Relaxed structures: β-Al0.25Ga1.75O3/β-Al1.5Ga0.5O3 on β-Al0.5Ga1.5O3(001)

Each layer is strained to the substrate's lattice, and an alloy is one ordered cell. In a superlattice, the layers' middles were held while the interfaces relaxed.

A superlattice of the two layers (Al18Ga22O60), relaxed in r2SCAN:
100
Lattice="12.142 0 0 0 3.007 0 5.1498 0 27.6808" pbc="T T T"
O 1.805 0 0.572
O 7.883 1.504 0.67
Ga 10.737 0 1.154
Ga 4.728 1.504 1.166
O 5.734 0 1.466
O 11.724 1.504 1.486
Al 7.557 0 1.789
Ga 1.496 1.504 1.757
O 9.373 0 2.424
O 3.376 1.504 2.45
O 7.375 1.504 3.13
O 1.329 0 3.172
Ga 9.24 1.504 3.835
Ga 3.207 0 3.869
O 5.105 0 4.206
O 11.129 1.504 4.193
Ga 12.14 0 4.475
Ga 6.112 1.504 4.513
O 8.855 0 4.999
O 2.842 1.504 5.035
O 12.603 0 6.243
O 6.503 1.504 6.306
Ga 9.332 0 6.769
Ga 3.336 1.504 6.802
O 4.345 0 7.09
O 10.336 1.504 7.065
Al 6.17 0 7.415
Ga 12.247 1.504 7.405
O 7.988 0 8.06
O 1.994 1.504 8.098
O 12.077 0 8.803
O 5.985 1.504 8.761
Ga 1.825 0 9.504
Ga 7.849 1.504 9.467
O 3.719 0 9.841
O 9.744 1.504 9.81
Ga 10.75 0 10.111
Ga 4.725 1.504 10.148
O 7.456 0 10.63
O 13.599 1.504 10.676
O 11.205 0 11.884
O 5.134 1.504 11.943
Ga 7.933 0 12.397
Ga 14.086 1.504 12.444
O 2.972 0 12.73
O 8.945 1.504 12.668
Ga 10.842 1.504 13.043
Al 4.813 0 13.057
O 6.623 0 13.726
O 12.724 1.504 13.736
O 4.663 1.504 14.42
O 10.673 0 14.48
Al 12.531 0 15.078
Al 6.503 1.504 15.088
O 14.382 0 15.369
O 8.385 1.504 15.354
Al 9.296 0 15.658
Ga 3.259 1.504 15.659
O 6.235 0 16.21
O 12.234 1.504 16.18
O 9.668 0 17.384
O 3.719 1.504 17.428
Al 6.619 0 17.93
Ga 12.68 1.504 17.948
O 13.71 0 18.236
O 7.533 1.504 18.209
Al 15.574 0 18.532
Al 9.4 1.504 18.508
O 5.278 0 19.146
O 11.24 1.504 19.157
O 9.244 0 19.898
O 15.424 1.504 19.886
Al 11.089 0 20.512
Al 5.121 1.504 20.536
O 12.954 0 20.808
O 6.988 1.504 20.835
Al 7.901 0 21.113
Ga 13.986 1.504 21.098
O 4.84 0 21.649
O 10.807 1.504 21.618
O 8.274 0 22.834
O 14.449 1.504 22.865
Al 5.213 0 23.37
Ga 11.271 1.504 23.385
O 12.298 0 23.671
O 6.125 1.504 23.657
Al 14.154 0 23.972
Al 8 1.504 23.954
O 16.012 0 24.58
O 9.839 1.504 24.605
O 7.841 0 25.34
O 14.006 1.504 25.318
Al 9.696 0 25.969
Al 15.85 1.504 25.952
O 11.564 0 26.264
O 5.573 1.504 26.297
Al 6.499 0 26.554
Ga 12.594 1.504 26.572
O 15.532 0 27.042
O 9.419 1.504 27.073
